Relaxed surfaces of Hf3Ge2 (P4/mbm)

Miller indices refer to the conventional cell with roughly a = 7.1 Å, c = 3.7 Å. A slab's termination, or an adsorbate's site, needn't be the most stable one. Unless it was free, the lattice is the bulk crystal's, which may come from another functional.

A (100) slab (16 Ge and 24 Hf atoms), relaxed in r2SCAN:
40
Lattice="3.7033 0 0 0 14.2302 0 0 0 29.2302" pbc="T T F"
Hf 0 10.607 7.665
Ge 0 13.248 8.339
Ge 0 6.313 8.444
Hf 1.852 8.296 8.743
Hf 1.852 0.926 8.886
Hf 1.852 4.843 9.792
Hf 1.852 11.858 9.872
Ge 0 2.61 9.954
Ge 0 9.734 10.177
Hf 0 7.129 11.105
Hf 0 14.207 11.069
Ge 0 4.476 11.922
Ge 0 11.594 12.031
Hf 1.852 2.344 12.174
Hf 1.852 9.455 12.301
Hf 1.852 5.901 13.373
Hf 1.852 13.002 13.451
Ge 0 0.932 13.655
Ge 0 8.054 13.716
Hf 0 3.551 14.554
Hf 0 10.679 14.676
Ge 0 6.176 15.515
Ge 0 13.298 15.575
Hf 1.852 1.228 15.779
Hf 1.852 8.33 15.857
Hf 1.852 4.775 16.929
Hf 1.852 11.886 17.056
Ge 0 2.636 17.199
Ge 0 9.754 17.308
Hf 0 7.101 18.125
Hf 0 0.023 18.161
Ge 0 4.496 19.053
Ge 0 11.62 19.276
Hf 1.852 2.372 19.358
Hf 1.852 9.387 19.438
Hf 1.852 13.305 20.344
Hf 1.852 5.934 20.487
Ge 0 7.917 20.786
Ge 0 0.982 20.891
Hf 0 3.623 21.565

A (100) slab (8 Ge and 12 Hf atoms), relaxed in r2SCAN with the first 7 atoms held:
20
Lattice="3.7033 0 0 0 7.1151 0 0 0 28.2997" pbc="T T F"
Ge 0 4.488 11.988
Hf 1.852 2.349 12.266
Hf 1.852 5.907 13.407
Ge 0 0.93 13.685
Hf 0 3.558 14.615
Ge 0 6.185 15.546
Hf 1.852 1.208 15.823
Hf 0 3.548 7.635
Ge 0 6.215 8.346
Hf 1.852 1.176 8.702
Hf 1.852 4.768 9.833
Ge 0 2.614 10.127
Hf 0 7.114 11.053
Hf 1.852 4.766 17.008
Ge 0 2.637 17.254
Hf 0 7.112 18.126
Ge 0 4.484 19.211
Hf 1.852 2.287 19.391
Hf 1.852 6.145 20.331
Ge 0 0.888 20.809

A (211) slab (40 Ge and 60 Hf atoms), relaxed in r2SCAN:
100
Lattice="10.2704 0 0 -4.9292 15.127 0 0 0 27.0671" pbc="T T F"
Hf 0.37 0.108 7.78
Ge 3.312 3.107 8.316
Ge 7.217 6.912 8.319
Ge 5.954 10.642 8.285
Ge -0.382 14.486 8.3
Hf -0.306 6.552 8.501
Hf 2.335 14.121 8.519
Ge 8.403 1.563 8.576
Ge 0.774 9.133 8.654
Hf 7.904 4.289 8.83
Hf 4.894 5.45 8.812
Hf 0.337 11.839 8.831
Ge 4.736 12.888 8.839
Hf -2.716 13.022 8.781
Hf 0.478 2.991 8.872
Ge 2.085 5.272 8.914
Hf 3.12 10.574 8.859
Hf 5.591 1.867 9.219
Hf -2.018 9.435 9.216
Hf 2.603 0.855 9.741
Hf 5.448 8.474 9.902
Hf 2.371 7.437 10.56
Hf 5.036 14.994 10.693
Ge 6.027 3.989 10.841
Ge -1.585 11.553 10.83
Ge 7.19 0.263 10.89
Ge -0.413 7.831 10.872
Hf 3.199 3.811 11.149
Hf 0.216 5.085 11.108
Hf 7.54 6.383 11.113
Hf 5.852 11.408 11.131
Hf 2.876 12.646 11.109
Hf -0.072 13.956 11.097
Ge 0.891 2.366 11.417
Ge 4.699 6.23 11.419
Ge 3.561 9.932 11.383
Ge -2.885 13.789 11.431
Hf 8.343 2.719 11.506
Hf 0.735 10.281 11.491
Hf 5.385 1.766 12.405
Hf -2.248 9.319 12.362
Hf 2.399 0.741 13.14
Hf 5.052 8.306 13.137
Ge 8.657 4.848 13.204
Ge 2.237 8.633 13.246
Ge 1.043 12.416 13.197
Ge 9.843 1.079 13.284
Hf 2.877 5.957 13.534
Hf -0.087 7.21 13.484
Hf 5.547 13.521 13.534
Hf 2.591 14.77 13.512
Hf 5.84 4.704 13.583
Hf -1.767 12.271 13.555
Ge 3.516 3.282 13.822
Ge 6.181 10.836 13.783
Hf 0.701 3.609 13.93
Ge 7.367 7.066 13.863
Hf 3.355 11.174 13.927
Ge -0.219 14.626 13.871
Hf 8.002 2.596 14.705
Hf 0.368 10.149 14.662
Hf 5.019 1.634 15.577
Ge 1.054 5.685 15.648
Hf -2.59 9.196 15.562
Ge 4.862 9.548 15.65
Ge 3.709 13.253 15.636
Ge 2.193 1.982 15.685
Hf -0.098 0.507 15.937
Hf 2.554 8.103 15.918
Hf -1.787 5.532 15.954
Hf 5.538 6.83 15.959
Hf 0.896 13.086 15.97
Hf -2.052 14.395 15.958
Ge 7.338 0.362 16.238
Ge 6.166 4.083 16.195
Ge -0.274 7.926 16.226
Ge -1.436 11.652 16.177
Hf 6.059 12.047 16.374
Hf 3.382 4.478 16.507
Hf 0.305 3.441 17.165
Hf 3.15 11.059 17.326
Hf 0.162 10.047 17.848
Hf 7.771 2.48 17.851
Hf 5.416 0.076 18.236
Hf 2.633 1.341 18.209
Ge 3.668 6.643 18.153
Hf -2.15 7.625 18.237
Hf 5.275 8.923 18.195
Ge -3.912 14.154 18.228
Hf 0.86 6.465 18.255
Hf 3.54 14.02 18.286
Ge 4.98 2.782 18.413
Ge -2.649 10.352 18.491
Hf -1.511 12.92 18.548
Hf 6.059 5.362 18.566
Ge -1.463 5.002 18.748
Ge -0.2 1.273 18.782
Ge 2.441 8.807 18.751
Ge 1.206 12.556 18.767
Hf 5.383 11.806 19.287

A (110) slab (12 Ge and 18 Hf atoms), relaxed in r2SCAN:
30
Lattice="3.7033 0 0 0 10.0622 0 0 0 30.0934" pbc="T T F"
Ge 0 8.87 7.53
Hf 1.852 0.732 7.764
Ge 0 2.519 8.745
Hf 1.852 7.672 9.178
Hf 0 5.033 9.926
Hf 0 0.008 10.104
Hf 1.852 2.521 10.816
Ge 0 7.528 11.188
Ge 0 3.85 12.503
Hf 1.852 5.832 12.494
Ge 0 1.213 12.557
Hf 1.852 9.242 12.557
Ge 0 7.525 13.844
Hf 1.852 2.541 14.245
Hf 0 0 15.047
Hf 0 5.031 15.047
Hf 1.852 7.522 15.848
Ge 0 2.537 16.249
Hf 1.852 0.82 17.536
Ge 0 8.849 17.536
Hf 1.852 4.23 17.599
Ge 0 6.212 17.59
Ge 0 2.534 18.905
Hf 1.852 7.541 19.277
Hf 0 10.055 19.99
Hf 0 5.029 20.167
Hf 1.852 2.39 20.915
Ge 0 7.543 21.348
Hf 1.852 9.33 22.329
Ge 0 1.192 22.563

A (221) slab (20 Ge and 30 Hf atoms), relaxed in r2SCAN:
50
Lattice="10.0622 0 0 5.0311 8.9537 0 0 0 25.4044" pbc="T T F"
Ge 7.41 3.776 7.367
Hf 5.93 6.018 7.831
Hf 7.543 1.288 8.34
Ge 13.919 7.748 8.428
Ge 11.276 7.72 8.467
Hf 5.058 3.346 8.642
Hf 9.921 3.506 8.63
Hf 12.711 5.293 9.034
Ge 2.452 2.515 9.113
Ge 7.596 7.171 9.523
Hf 0.761 0.331 9.64
Hf 4.308 0.348 9.654
Hf 7.495 4.424 10.253
Hf 10.09 6.308 10.482
Ge 8.872 1.919 10.639
Ge 6.225 1.912 10.684
Hf 5.042 6.373 10.663
Hf 12.593 8.371 10.98
Hf 10.89 3.436 11.606
Ge 12.58 5.716 11.64
Ge 2.507 1.176 11.682
Hf 4.184 3.417 11.652
Hf 7.543 7.435 12.278
Hf 5.031 0.473 12.702
Hf 10.062 0.473 12.702
Ge 6.22 4.936 12.732
Ge 8.873 4.963 12.672
Hf 7.55 2.464 13.127
Ge 12.586 8.723 13.722
Ge 2.513 4.183 13.765
Hf 4.204 6.463 13.798
Hf 10.909 6.482 13.752
Hf 2.501 1.528 14.424
Hf 10.051 3.526 14.742
Ge 8.868 7.987 14.72
Ge 6.222 7.98 14.765
Hf 5.004 3.591 14.922
Hf 7.598 5.475 15.151
Hf 5.754 0.597 15.751
Hf 9.301 0.614 15.764
Ge 7.498 2.728 15.881
Ge 12.641 7.384 16.291
Hf 12.445 4.606 16.37
Hf 5.172 6.393 16.774
Hf 10.036 6.553 16.763
Ge 3.817 2.179 16.938
Ge 11.237 2.151 16.977
Hf 7.551 8.611 17.064
Hf 9.163 3.881 17.574
Ge 7.683 6.123 18.038

A (111) slab (32 Ge and 48 Hf atoms), relaxed in r2SCAN:
80
Lattice="8.0211 0 0 -3.4195 15.6736 0 0 0 26.9297" pbc="T T F"
Ge -1.142 9.053 7.498
Ge 0.367 10.98 7.507
Hf -0.606 3.695 8.194
Ge 5.298 5.369 8.174
Hf -2.238 11.497 8.16
Ge 3.654 13.267 8.17
Hf -0.353 6.73 9.012
Hf 4.887 8.048 9.01
Hf 2.787 10.709 9.039
Hf 0.94 13.131 9.027
Hf 6.532 0.177 9.102
Hf 4.535 2.849 9.092
Hf 2.661 5.3 9.081
Hf -2.129 14.585 9.125
Ge 3.708 0.214 9.328
Ge 2.088 8.039 9.424
Hf 1.594 1.936 10.025
Hf -0.047 9.735 10.078
Ge 6.881 2.439 10.535
Ge 0.524 4.515 10.514
Ge 5.178 10.274 10.517
Ge -1.173 12.345 10.527
Hf 5.789 5.026 10.969
Hf 4.073 12.869 11.005
Ge 3.667 6.754 11.236
Ge 1.941 14.566 11.259
Hf 7.764 0.208 11.958
Hf 4.775 1.53 11.957
Hf 2.887 4.127 11.953
Hf 0.961 6.76 11.955
Hf 6.042 8.063 11.983
Hf 3.077 9.392 11.97
Hf 1.177 11.968 11.982
Hf -0.759 14.59 11.973
Ge 2.056 1.574 12.675
Ge 0.348 9.412 12.711
Hf -0.049 3.278 13.007
Hf -1.769 11.11 13.022
Ge 5.22 3.789 13.451
Ge -1.143 5.85 13.453
Ge 3.507 11.626 13.477
Ge -2.855 13.687 13.479
Hf 4.133 6.365 13.908
Hf 2.413 14.198 13.923
Ge 2.017 8.064 14.219
Ge 3.728 0.228 14.254
Hf 1.187 5.508 14.948
Hf 4.344 9.412 14.947
Hf 1.008 0.272 14.973
Hf 6.041 1.593 14.972
Hf 3.123 2.886 14.957
Hf -0.713 8.083 14.96
Hf 1.404 10.716 14.975
Hf -0.523 13.348 14.977
Ge 0.423 2.909 15.67
Ge -1.303 10.722 15.694
Hf 6.313 4.606 15.925
Hf 4.597 12.45 15.961
Ge 3.537 5.131 16.402
Ge 5.208 7.202 16.413
Ge 1.84 12.96 16.416
Ge 3.505 15.036 16.394
Hf 2.411 7.741 16.851
Hf 0.77 15.539 16.905
Ge 0.276 9.437 17.505
Ge 2.076 1.588 17.601
Hf 7.273 1.625 17.827
Hf 4.493 2.891 17.805
Hf -0.297 12.175 17.848
Hf -2.17 14.626 17.838
Hf 1.424 4.344 17.903
Hf -0.423 6.766 17.891
Hf 5.499 9.427 17.92
Hf 2.718 10.745 17.918
Hf 2.971 13.781 18.736
Ge 6.731 4.209 18.76
Hf 4.603 5.978 18.769
Ge 5.087 12.106 18.755
Ge 1.998 6.495 19.422
Ge 3.506 8.423 19.431

A (310) slab (20 Ge and 30 Hf atoms), relaxed in r2SCAN:
50
Lattice="3.7033 0 0 0 22.4999 0 0 0 25.073" pbc="T T F"
Ge 0 20.188 7.554
Hf 1.852 13.263 7.789
Ge 0 1.682 7.922
Hf 1.852 9.222 7.899
Ge 0 7.222 7.966
Hf 0 15.749 8.046
Hf 0 4.445 8.15
Ge 0 11.178 8.365
Hf 1.852 22.027 8.383
Hf 1.852 18.443 8.498
Hf 1.852 6.357 9.849
Ge 0 13.59 9.786
Hf 1.852 2.663 9.908
Ge 0 0.56 10.292
Hf 0 8.99 10.253
Ge 0 17.45 10.254
Hf 0 20.249 10.339
Hf 1.852 11.612 10.588
Hf 1.852 15.366 10.689
Ge 0 4.433 10.852
Ge 0 6.796 11.973
Hf 1.852 22.155 12.107
Hf 1.852 18.4 12.203
Ge 0 10.722 12.432
Hf 0 2.25 12.536
Hf 0 13.5 12.536
Ge 0 16.278 12.641
Hf 1.852 8.6 12.87
Hf 1.852 4.844 12.966
Ge 0 20.204 13.1
Ge 0 0.067 14.221
Hf 1.852 11.634 14.384
Hf 1.852 15.388 14.485
Hf 0 6.751 14.734
Ge 0 3.94 14.781
Ge 0 9.55 14.819
Hf 0 18.009 14.82
Hf 1.852 1.837 15.165
Hf 1.852 20.643 15.224
Ge 0 13.41 15.287
Hf 1.852 8.557 16.575
Hf 1.852 4.973 16.69
Ge 0 15.822 16.708
Hf 0 0.055 16.923
Hf 0 11.251 17.027
Ge 0 19.778 17.107
Ge 0 2.818 17.151
Hf 1.852 17.778 17.174
Hf 1.852 13.737 17.284
Ge 0 6.812 17.519

A (201) slab (16 Ge and 24 Hf atoms), relaxed in r2SCAN:
40
Lattice="7.1151 0 0 0 10.2704 0 0 0 24.0386" pbc="T T F"
Ge 6.112 0.858 7.383
Ge 4.56 5.993 7.383
Hf 4.817 3.159 7.914
Hf 5.856 8.294 7.914
Hf 3.602 0.382 8.353
Hf 7.071 5.517 8.353
Hf 1.185 2.374 8.648
Ge 2.592 4.733 8.64
Hf 2.372 7.509 8.648
Ge 0.966 9.868 8.64
Ge 6.205 3.561 10.111
Ge 4.468 8.697 10.111
Hf 5.951 0.711 10.325
Hf 4.722 5.846 10.325
Hf 3.54 2.835 10.67
Hf 0.017 7.971 10.67
Hf 1.257 5.065 11.125
Hf 2.301 10.2 11.125
Ge 0.925 2.253 11.43
Ge 2.633 7.388 11.43
Ge 4.482 1.036 12.609
Ge 6.191 6.171 12.609
Hf 5.858 3.359 12.914
Hf 4.815 8.494 12.914
Hf 7.098 0.453 13.369
Hf 3.575 5.589 13.369
Hf 2.393 2.578 13.713
Hf 1.164 7.713 13.713
Ge 0.911 4.862 13.927
Ge 2.647 9.998 13.927
Hf 4.743 0.915 15.391
Ge 4.523 3.691 15.398
Hf 5.93 6.05 15.391
Ge 6.149 8.826 15.398
Hf 0.044 2.907 15.686
Hf 3.513 8.042 15.686
Hf 1.259 0.13 16.124
Hf 2.299 5.265 16.124
Ge 2.555 2.431 16.656
Ge 1.003 7.566 16.656

A (210) slab (16 Ge and 24 Hf atoms), relaxed in r2SCAN with the first 16 atoms held:
40
Lattice="3.7033 0 0 0 15.9098 0 0 0 27.2174" pbc="T T F"
Hf 1.852 6.394 11.252
Ge 0 8.298 11.887
Ge 0 4.357 11.96
Hf 0 1.591 12.303
Ge 0 14.735 12.645
Ge 0 10.794 12.719
Hf 1.852 12.698 13.354
Hf 1.852 3.722 13.864
Hf 0 6.364 13.894
Hf 1.852 9.006 13.924
Hf 1.852 0.03 14.434
Ge 0 1.934 15.069
Ge 0 13.903 15.142
Hf 0 11.137 15.485
Ge 0 8.371 15.827
Ge 0 4.43 15.901
Hf 0 3.188 7.559
Hf 1.852 0.675 7.664
Hf 1.852 5.721 7.681
Hf 1.852 12.609 8.344
Ge 0 14.616 8.528
Ge 0 10.664 8.701
Hf 0 7.893 9.075
Ge 0 5.167 9.502
Ge 0 1.277 9.575
Hf 1.852 3.154 10.176
Hf 1.852 10.075 10.676
Hf 0 12.726 10.716
Hf 1.852 15.356 10.678
Hf 1.852 6.332 16.534
Hf 0 0.015 17.015
Hf 1.852 2.653 17.137
Hf 1.852 13.264 17.128
Hf 1.852 9.604 17.633
Ge 0 11.501 18.266
Ge 0 7.549 18.363
Hf 0 4.779 18.555
Ge 0 2.013 19.113
Ge 0 13.991 19.142
Hf 1.852 0.002 19.415

A (301) slab (24 Ge and 36 Hf atoms), relaxed in r2SCAN:
60
Lattice="7.1151 0 0 0 13.1928 0 0 0 26.4148" pbc="T T F"
Ge 0.667 10.484 7.413
Ge 6.089 1.752 7.779
Hf 2.355 8.526 7.939
Hf 4.791 4.105 7.954
Hf 7.065 6.714 7.982
Ge 2.588 5.814 8.282
Hf 1.175 3.465 8.729
Hf 6.048 12.171 8.733
Hf 3.599 1.466 8.812
Ge 4.569 9.78 8.806
Ge 0.972 0.732 9.345
Hf 2.3 11.514 9.627
Hf 4.688 7.115 9.811
Hf 7.106 9.334 9.788
Ge 6.243 4.896 9.971
Ge 2.658 8.919 10.59
Hf 5.947 2.116 10.705
Hf 3.552 4.283 10.665
Hf 1.255 6.573 10.718
Ge 4.498 12.969 10.813
Ge 0.947 3.843 11.481
Hf 2.345 1.492 11.653
Hf 4.788 10.293 11.729
Hf 0.016 12.456 11.661
Ge 6.184 7.941 11.99
Ge 2.637 11.977 12.461
Hf 5.928 5.228 12.755
Hf 3.567 7.455 12.759
Hf 1.212 9.658 12.763
Ge 4.494 2.904 12.882
Ge 0.936 6.933 13.532
Hf 4.77 0.179 13.652
Hf 0.009 2.381 13.656
Hf 2.371 4.609 13.66
Ge 6.195 11.052 13.954
Ge 2.626 1.896 14.425
Hf 1.231 12.737 14.686
Hf 5.902 8.345 14.762
Hf 3.573 10.574 14.754
Ge 4.504 5.994 14.934
Ge 0.941 10.06 15.602
Hf 4.813 3.264 15.697
Hf 2.389 7.721 15.709
Ge 6.215 0.918 15.824
Hf 7.109 5.554 15.75
Ge 2.685 4.941 16.444
Hf 3.548 0.503 16.627
Hf 1.13 2.722 16.604
Hf 5.857 11.516 16.787
Ge 4.53 9.105 17.07
Ge 1.012 0.057 17.609
Hf 0.041 8.371 17.603
Hf 4.733 6.372 17.686
Hf 2.49 10.859 17.682
Ge 6.146 4.022 18.133
Hf 3.507 3.123 18.433
Hf 5.912 1.31 18.476
Hf 1.234 5.731 18.461
Ge 2.531 8.085 18.636
Ge 4.225 12.546 19.002
